Relaxed structures: PtTeSe on PtS2

In the stack, the two sheets are strained by up to about 3% to share a cell.

The stack (Pt29S32Se13Te13), relaxed in r2SCAN+rVV10:
87
Lattice="13.9623 0 0 -6.9812 12.0917 0 0 0 22.5727" pbc="T T F"
S -0.004 2.025 6.977
S 3.49 2.03 6.98
S 6.978 2.017 6.986
S 10.464 2.009 6.982
S -1.741 5.035 6.988
S 1.746 5.047 6.988
S 5.242 5.042 6.985
S 8.737 5.032 6.984
S -3.478 8.056 6.98
S -0.002 8.058 6.99
S 3.485 8.055 6.983
S 6.991 8.054 6.974
S -5.231 11.09 6.968
S -1.746 11.089 6.983
S 1.733 11.077 6.983
S 5.226 11.077 6.97
Pt 3.488 0.009 8.24
Pt 13.958 0 8.228
Pt 1.741 3.029 8.246
Pt 12.213 3.02 8.248
Pt 6.99 6.045 8.247
Pt -5.229 9.071 8.232
Pt 5.239 9.063 8.235
Pt 3.484 12.083 8.242
Pt 6.977 0 8.253
Pt 5.236 3.028 8.252
Pt 8.727 3.02 8.253
Pt -3.485 6.045 8.251
Pt 0 6.046 8.258
Pt 3.493 6.046 8.254
Pt -1.744 9.071 8.252
Pt 1.743 9.064 8.253
S 1.729 1.011 9.496
S 5.229 1.017 9.517
S 8.725 1.001 9.519
S 12.208 0.992 9.499
S -0.011 4.026 9.518
S 3.488 4.031 9.52
S 6.985 4.032 9.522
S 10.47 4.027 9.521
S -1.745 7.059 9.523
S 1.749 7.05 9.525
S 5.252 7.051 9.51
S 8.738 7.064 9.507
S -3.492 10.094 9.502
S 0.001 10.079 9.522
S 3.499 10.063 9.506
S 6.989 10.076 9.484
Se 2.47 0.787 12.875
Se 12.67 1.733 12.871
Se 8.902 2.656 12.857
Se 5.143 3.577 12.858
Se 1.392 4.514 12.859
Se -2.373 5.441 12.857
Se 7.815 6.364 12.865
Se 4.056 7.305 12.864
Se 0.308 8.229 12.857
Se -3.449 9.145 12.869
Se 6.748 10.091 12.884
Se 2.989 11.034 12.866
Se -0.758 11.946 12.858
Pt 6.755 2.03 14.149
Pt 0.312 0.172 14.161
Pt 10.512 1.105 14.154
Pt 2.999 2.961 14.155
Pt -0.761 3.894 14.155
Pt 9.438 4.82 14.15
Pt 5.677 5.749 14.153
Pt 1.919 6.682 14.155
Pt -1.838 7.608 14.155
Pt 8.364 8.537 14.159
Pt 4.6 9.473 14.159
Pt 0.846 10.402 14.153
Pt -2.908 11.329 14.156
Te 8.365 0.48 15.546
Te 4.609 1.408 15.547
Te 11.052 3.276 15.548
Te 7.29 4.2 15.545
Te 6.211 7.919 15.55
Te 5.14 11.645 15.55
Te 0.849 2.346 15.552
Te 3.528 5.132 15.552
Te -0.226 6.063 15.556
Te -3.984 6.987 15.551
Te 2.452 8.849 15.553
Te -1.297 9.776 15.552
Te -5.057 10.709 15.55
